Relaxed structures: P63/m Si3N4(0001) on P-3m1 HfS2(0001)

1 cell of Si3N4(0001) on 4 of HfS2(0001), with [2-1-10] along [11-20]; the film is strained by −4.4% and −4.4% in the plane and +2.5% along its normal. The learned potential PET-MAD placed the film on the substrate, for up to three pairs of terminations. DFT then relaxed up to 6 Å on each side of the interface, with the rest of the substrate held and the rest of the film rigid, and the same atoms of each slab alone.

The interface (16 Hf, 52 N, 32 S and 39 Si atoms), relaxed in r2SCAN+rVV10:
139
Lattice="7.2596 0 0 -3.6298 6.287 0 0 0 56" pbc="T T F"
S 1.813 1.04 7.409
S 5.443 1.04 7.409
S -0.002 4.183 7.409
S 3.628 4.183 7.409
Hf 1.81 3.13 8.844
Hf 5.439 3.13 8.844
Hf -0.005 6.273 8.844
Hf 3.624 6.273 8.844
S -0.003 2.088 10.279
S 3.626 2.088 10.279
S -1.818 5.232 10.279
S 1.812 5.232 10.279
S 1.815 1.048 13.29
S 5.445 1.048 13.29
S 0 4.191 13.29
S 3.63 4.191 13.29
Hf 0 0 14.726
Hf 3.63 0 14.726
Hf -1.815 3.143 14.726
Hf 1.815 3.143 14.726
S 0 2.096 16.162
S 3.63 2.096 16.162
S -1.815 5.239 16.162
S 1.815 5.239 16.162
S 1.815 1.048 19.175
S 5.445 1.048 19.175
S 0 4.191 19.175
S 3.63 4.191 19.175
Hf 0 0 20.611
Hf 3.63 0 20.611
Hf -1.815 3.143 20.611
Hf 1.815 3.143 20.611
S 0 2.096 22.047
S 3.63 2.096 22.047
S -1.815 5.239 22.047
S 1.815 5.239 22.047
S 1.821 1.055 24.957
S 5.461 1.07 24.956
S 0.007 4.21 24.979
S 3.628 4.216 24.957
Hf 0.004 0.019 26.381
Hf 3.644 0.039 26.395
Hf 1.833 3.145 26.395
Hf 5.429 3.16 26.395
S -0.048 2.107 27.828
S 3.635 2.116 27.834
S 1.856 5.217 27.832
S -1.791 5.311 27.83
N -0.002 4.221 30.187
N 5.091 0.357 30.42
N 1.365 1.745 30.42
N 4.428 4.277 30.419
Si -0.018 2.544 30.598
Si 1.461 5.046 30.595
Si -1.447 5.075 30.595
Si 4.988 1.143 31.9
Si 2.098 1.44 31.899
Si 3.799 3.795 31.899
N 3.629 2.126 31.958
N -0.969 2.247 31.965
N 2.192 4.371 31.963
N -1.228 6.047 31.961
N 5.057 0.269 33.424
N 1.307 1.819 33.422
N 4.522 4.292 33.421
Si -0.207 2.559 33.474
N -0.002 4.221 33.498
Si 1.541 4.875 33.473
Si -1.339 5.231 33.471
Si 4.953 1.092 34.928
Si 2.074 1.498 34.925
N -0.964 2.114 34.943
N 3.63 2.126 34.929
Si 3.861 3.789 34.925
N 2.304 4.438 34.94
N -1.342 6.111 34.938
N 4.993 0.231 36.424
N 1.31 1.893 36.421
Si -0.24 2.563 36.425
N -0.001 4.223 36.423
N 4.586 4.256 36.419
Si 1.557 4.841 36.423
Si -1.316 5.262 36.419
Si 4.949 1.087 37.912
Si 2.075 1.508 37.909
N -0.956 2.095 37.913
N 3.633 2.126 37.91
Si 3.871 3.785 37.908
N 2.32 4.455 37.913
N -1.362 6.116 37.907
N 4.993 0.231 39.401
N 1.31 1.893 39.398
Si -0.24 2.563 39.401
N -0.001 4.223 39.4
N 4.586 4.256 39.396
Si 1.557 4.841 39.4
Si -1.316 5.262 39.395
Si 4.949 1.087 40.889
Si 2.075 1.508 40.886
N -0.956 2.095 40.89
N 3.633 2.126 40.887
Si 3.871 3.785 40.884
N 2.32 4.455 40.889
N -1.362 6.116 40.883
N 4.993 0.231 42.377
N 1.31 1.893 42.374
Si -0.24 2.563 42.378
N -0.001 4.223 42.376
N 4.586 4.256 42.372
Si 1.557 4.841 42.377
Si -1.316 5.262 42.372
N -1.344 6.114 43.848
Si 4.952 1.09 43.872
Si 2.074 1.501 43.871
N -0.965 2.111 43.851
N 3.632 2.127 43.877
Si 3.866 3.788 43.869
N 2.308 4.436 43.85
Si -0.205 2.557 45.309
N -0.001 4.222 45.275
Si 1.544 4.876 45.308
Si -1.34 5.234 45.306
N 5.083 0.271 45.382
N 1.299 1.797 45.381
N 4.508 4.312 45.379
N 3.632 2.126 46.849
N -0.996 2.297 46.817
N 2.163 4.322 46.816
N -1.171 6.047 46.815
Si 4.994 1.142 46.916
Si 2.1 1.438 46.916
Si 3.798 3.798 46.914
Si 0.015 2.568 48.135
Si -1.443 5.037 48.133
Si 1.428 5.062 48.137
N 5.134 0.35 48.392
N 1.342 1.715 48.39
N 4.411 4.321 48.391
N -0.002 4.223 48.664

The strained slab of P63/m Si3N4(0001) alone (52 N and 39 Si atoms), relaxed in r2SCAN+rVV10:
91
Lattice="7.2596 0 0 -3.6298 6.287 0 0 0 32" pbc="T T F"
N 0 4.225 6.716
N 5.137 0.342 7.003
N 1.328 1.719 7.002
N 4.425 4.328 7.002
Si 0.001 2.573 7.249
Si -1.432 5.051 7.247
Si 1.43 5.052 7.248
Si 4.994 1.144 8.477
Si 2.095 1.442 8.475
N 3.63 2.129 8.521
Si 3.801 3.803 8.475
N -0.988 2.286 8.579
N 2.173 4.338 8.577
N -1.185 6.051 8.576
N 5.073 0.274 10.014
N 1.303 1.81 10.012
N 4.516 4.306 10.012
Si -0.205 2.562 10.087
N 0 4.225 10.114
Si 1.543 4.878 10.086
Si -1.337 5.235 10.084
Si 4.954 1.093 11.525
Si 2.075 1.504 11.522
N -0.964 2.117 11.549
N 3.633 2.129 11.519
Si 3.866 3.792 11.522
N 2.308 4.439 11.546
N -1.339 6.117 11.543
N 4.995 0.234 13.026
N 1.312 1.895 13.023
Si -0.238 2.566 13.026
N 0.001 4.226 13.024
N 4.588 4.259 13.021
Si 1.559 4.844 13.025
Si -1.314 5.265 13.02
Si 4.951 1.09 14.514
Si 2.077 1.511 14.511
N -0.954 2.099 14.514
N 3.635 2.129 14.511
Si 3.873 3.788 14.509
N 2.323 4.458 14.514
N -1.36 6.119 14.508
N 4.995 0.234 16.002
N 1.312 1.895 15.999
Si -0.238 2.566 16.003
N 0.001 4.226 16.001
N 4.588 4.259 15.997
Si 1.559 4.844 16.002
Si -1.314 5.265 15.997
Si 4.951 1.09 17.491
Si 2.077 1.511 17.488
N -0.954 2.099 17.491
N 3.635 2.129 17.488
Si 3.873 3.788 17.486
N 2.323 4.458 17.491
N -1.36 6.119 17.485
N 4.995 0.234 18.979
N 1.312 1.895 18.976
Si -0.238 2.566 18.98
N 0.001 4.226 18.978
N 4.588 4.259 18.974
Si 1.559 4.844 18.978
Si -1.314 5.265 18.973
N -1.342 6.117 20.449
Si 4.955 1.093 20.474
Si 2.076 1.504 20.472
N -0.963 2.114 20.453
N 3.634 2.13 20.479
Si 3.868 3.791 20.471
N 2.311 4.439 20.452
Si -0.203 2.559 21.911
N 0.001 4.225 21.876
Si 1.546 4.879 21.909
Si -1.338 5.237 21.908
N 5.086 0.274 21.983
N 1.302 1.8 21.983
N 4.511 4.315 21.981
N 3.634 2.129 23.45
N -0.993 2.3 23.419
N 2.165 4.325 23.418
N -1.169 6.05 23.416
Si 4.997 1.145 23.518
Si 2.102 1.441 23.517
Si 3.801 3.801 23.516
Si 0.018 2.571 24.736
Si -1.441 5.04 24.735
Si 1.431 5.065 24.738
N 5.137 0.353 24.994
N 1.344 1.718 24.992
N 4.413 4.324 24.993
N 0 4.226 25.265
